Relaxed structures: amorphous Zn64Ga36 oxide

A learned potential made each cell by melting and quenching, and DFT then relaxed it at 0 K.

A cell of the glass, with its volume free (Ga16O53Zn29), relaxed in r2SCAN+rVV10:
98
Lattice="10.5809 0 0 0 10.5809 0 0 0 10.5809" pbc="T T T"
Zn 9.034 4.785 0.229
O 3.683 2.055 0.308
O 9.895 6.544 0.396
Ga 1.194 6.78 0.407
O 3.073 6.704 0.594
Ga 4.069 8.257 0.668
Zn 2.593 3.635 0.767
Ga 5.627 4.17 0.778
O 7.15 5.286 0.771
O 6.415 2.519 0.944
O 5.99 10.397 0.867
O 3.13 9.886 0.968
O 9.462 9.19 1.098
Ga 9.844 0.416 1.224
Ga 4.44 0.744 1.395
O 1.404 4.998 1.432
Zn 6.955 8.716 1.574
O 9.309 3.767 1.884
O 4.179 4.318 1.948
O 5.202 7.912 2.026
O 1.201 7.798 2.068
O 0.804 0.516 2.522
O 8.515 0.733 2.529
Zn 7.86 2.494 2.484
Zn 3.025 5.869 2.469
Zn 7.913 5.322 2.655
O 7.935 7.393 2.741
Zn 9.896 7.703 2.666
Ga 0.201 4.461 2.751
Ga 1.539 9.435 2.803
O 4.267 1.384 3.085
Zn 4.786 3.235 3.443
O 6.855 3.822 3.45
O 9.86 5.811 3.636
Zn 4.465 7.967 3.79
Zn 1.316 1.736 3.902
O 1.388 3.67 3.895
Zn 9.506 0.212 4.057
O 0.036 9.07 4.149
O 2.955 9.332 4.053
O 3.17 6.592 4.233
Ga 7.412 7.382 4.492
O 6.122 8.728 4.538
Zn 3.928 0.347 4.688
O 10.025 1.936 4.876
O 4.531 3.869 5.249
Zn 1.799 8.259 5.235
Zn 6.516 4.111 5.348
O 6.461 6.048 5.29
O 2.355 1.243 5.522
Zn 10.213 6.138 5.494
Zn 0.397 3.429 5.654
Zn 2.937 5.448 5.786
O 8.786 7.509 5.75
O 8.357 10.44 5.828
Ga 6.611 9.826 5.936
O 5.355 0.543 5.957
Zn 9.795 9.142 6.125
Zn 3.357 2.73 6.199
Zn 8.868 1.691 6.447
O 1.266 6.792 6.357
Zn 5.478 6.998 6.657
O 7.362 2.96 6.77
O 1.935 3.986 6.762
O 9.994 4.717 6.832
O 0.979 9.267 6.887
Zn 1.389 0.558 7.082
O 4.066 6.002 7.341
O 6.493 8.519 7.283
Zn 5.96 1.68 7.385
Zn 8.029 7.199 7.545
O 10.399 1.58 7.669
Zn 8.388 4.269 7.836
O 4.421 2.767 7.912
Zn 5.263 4.534 7.981
Ga 0.876 7.705 8.042
Ga 0.842 4.468 8.249
O 7.032 5.64 8.194
O 9.593 7.924 8.404
O 2.709 0.417 8.598
O 6.484 0.565 8.83
O 1.427 6.073 9.023
Ga 3.188 2.118 9.117
Zn 6.071 9.294 9.081
Zn 3.487 6.31 9.211
O 9.731 3.85 9.267
Ga 10.308 2.029 9.444
O 1.692 3.202 9.46
O 4.747 7.957 9.553
O 4.871 4.931 9.847
O 1.324 8.469 9.754
Zn 6.342 6.485 9.959
Ga 1.938 10.164 10.067
Ga 9.216 8.108 10.222
O 7.358 8.156 10.211
O 8.821 1.341 10.436
O 0.656 0.809 10.526
Ga 7.004 1.112 10.498

A cell of the glass, with its volume free (Ga16O53Zn29), relaxed in r2SCAN+rVV10:
98
Lattice="10.5337 0 0 0 10.5337 0 0 0 10.5337" pbc="T T T"
O 6.387 0.526 0.139
Ga 0.834 1.676 0.129
Zn 8.666 4.819 0.076
O 7.734 6.494 0.203
O 9.527 1.766 0.505
Zn 1.306 6.746 0.453
Ga 5.925 2.209 0.556
Zn 2.94 3.992 0.686
Zn 5.767 6.359 0.738
O 8.313 9.039 0.902
Zn 9.735 10.273 0.912
O 5.349 8.222 0.996
O 1.696 2.58 1.43
Zn 6.472 9.698 1.512
O 2.819 6.685 1.616
O 10.344 6.835 1.587
Ga 8.601 7.356 1.672
O 3.019 9.783 1.674
O 9.091 4.304 1.837
Ga 3.805 8.171 1.986
O 6.248 2.645 2.296
Zn 9.692 2.406 2.365
O 5.873 5.413 2.429
O 10.393 0.382 2.633
O 3.319 4.145 2.587
Zn 7.448 4.354 2.748
Zn 1.744 0.015 2.819
Zn 10.418 5.365 2.886
O 7.837 7.287 3.301
Ga 2.026 3.052 3.399
Zn 4.998 3.768 3.416
Zn 2.848 5.959 3.442
O 6.345 10.083 3.436
Zn 6.894 1.384 3.714
O 0.27 3.591 3.698
O 4.034 7.657 3.779
O 2.552 1.421 4.02
O 8.697 1.993 4.038
Zn 5.741 6.586 3.993
O 0.971 6.422 4.232
Zn 7.699 8.96 4.398
Zn 9.878 0.387 4.531
O 8.087 4.564 4.606
Zn 4.935 9.164 4.642
O 1.165 9.71 4.644
O 5.778 2.388 5.004
O 2.513 4.402 4.966
O 5.154 4.922 5.103
Zn 8.283 6.404 5.144
Ga 0.586 8.051 5.078
Ga 9.642 3.207 5.242
O 6.304 7.902 5.401
O 9.309 7.981 5.473
Ga 2.027 0.654 5.666
O 8.332 10.383 5.733
O 3.907 10.298 5.814
O 0.302 1.603 5.915
Ga 6.68 4.085 5.943
Ga 1.364 5.522 5.979
Ga 4.87 1.342 6.214
Ga 3.784 4.08 6.307
O 10.404 4.547 6.447
O 8.162 3.002 6.649
O 1.294 7.321 6.658
O 3.273 2.164 6.756
Ga 7.844 1.196 6.914
O 7.335 5.742 6.932
Zn 8.547 8.944 7.09
Zn 6.017 7.233 7.248
O 5.346 3.737 7.369
O 1.562 10.043 7.382
O 6.119 0.902 7.475
O 2.601 5.03 7.479
Zn 3.512 9.235 7.465
Zn 8.854 4.871 7.62
O 4.156 7.468 7.647
Zn 0.285 0.991 7.846
Ga 0.881 8.422 8.135
O 8.964 0.844 8.339
O 6.925 8.705 8.274
O 9.67 8.214 8.502
Zn 1.052 4.15 8.632
Zn 3.316 1.719 8.745
Ga 3.243 6.322 8.823
O 1.416 2.244 8.966
Zn 5.87 10.184 9.013
O 3.89 10.412 9.023
Ga 5.475 4.076 9.133
O 9.663 4.13 9.149
Zn 8.603 2.351 9.465
O 2.078 7.836 9.461
O 4.849 5.691 9.675
Zn 8.108 8.115 9.656
O 7.002 3.431 10.013
O 2.041 5.187 9.978
O 4.357 2.85 10.137
Zn 2.632 9.674 10.323
O 0.822 10.385 10.308

A cell of the glass, with its volume free (Ga16O53Zn29), relaxed in r2SCAN+rVV10:
98
Lattice="10.5723 0 0 0 10.5723 0 0 0 10.5723" pbc="T T T"
O 6.429 6.896 0.114
Zn 2.11 8.045 0.077
O 8.466 9.426 0.341
Zn 2.867 3.54 0.382
Ga 1.908 0.796 0.68
Zn 4.715 0.859 0.67
O 3.929 8.196 0.658
O 0.011 0.617 0.793
O 4.108 4.927 0.902
Zn 5.696 3.78 1.32
O 7.635 2.195 1.364
Ga 9.315 1.556 1.695
O 9.979 3.364 1.722
O 3.178 10.545 1.817
O 2.023 2.477 1.875
O 7.261 5.202 1.991
Zn 6.105 7.05 1.965
O 5.036 2.122 2.191
O 1.94 7.48 2.199
Zn 8.41 9.389 2.243
Zn 3.155 5.839 2.31
Ga 3.476 8.673 2.419
Ga 8.613 4.26 2.81
Ga 0.899 3.514 3.024
O 4.536 6.979 3.036
Zn 3.35 1.512 3.123
Zn 6.768 1.712 3.107
Zn 0.495 6.694 3.11
O 6.815 8.576 3.055
O 8.757 0.542 3.166
O 9.473 7.965 3.203
O 2.249 4.721 3.59
O 10.12 5.032 3.644
Zn 7.84 7.121 3.938
O 4.011 9.427 4.044
O 7.628 3.308 4.069
O 0.536 2.229 4.253
Zn 5.978 9.606 4.446
O 6.226 0.902 4.83
Zn 9.669 1.121 4.798
O 4.704 3.791 4.949
Zn 4.899 7.153 4.872
Ga 9.976 8.459 4.935
O 3.104 1.234 5.032
O 6.694 6.08 5.049
O 0.613 7.106 5.123
Ga 6.512 4.249 5.214
Ga 3.111 4.696 5.268
Zn 4.784 2.018 5.743
Zn 0.019 5.246 5.743
O 8.274 8.092 5.791
Ga 3.607 10.046 5.779
O 10.007 10.026 5.818
Zn 1.521 2.204 5.883
O 3.531 6.343 5.988
Zn 7.44 1.503 6.241
O 5.1 8.633 6.189
O 1.632 4.209 6.315
O 9.249 2.122 6.46
Zn 1.936 7.367 6.527
O 8.898 5.241 6.651
O 2.339 9.185 6.754
O 6.647 3.301 6.854
Ga 7.709 6.624 6.867
O 4.419 0.685 7.237
Ga 8.801 9.399 7.25
O 7.374 10.545 7.43
Zn 8.576 3.666 7.645
O 1.459 1.489 7.662
O 6.137 6.132 7.71
Ga 4.792 7.445 7.676
O 0.869 6.295 7.803
O 3.719 3.836 7.946
Zn 10.12 1.456 8.081
Zn 1.527 10.143 8.122
Zn 3.23 2.001 8.323
Zn 5.542 4.304 8.274
Ga 2.282 5.044 8.258
O 8.577 7.743 8.303
Ga 5.727 10.426 8.28
O 10.049 10.095 8.49
O 3.452 6.605 8.732
O 5.555 8.71 8.841
Ga 10.088 6.738 8.988
O 9.08 2.6 9.241
O 9.214 5.308 9.692
O 1.511 4.299 9.798
Zn 7.216 8.435 9.844
O 5.991 0.765 9.85
Zn 7.327 2.117 9.998
O 6.363 3.865 9.978
O 1.668 9.908 10.03
O 3.201 1.735 10.218
Zn 10.298 3.812 10.259
O 0.221 7.772 10.329
Ga 10.231 9.592 10.299
Zn 4.524 6.552 10.363
Zn 7.535 5.35 10.507
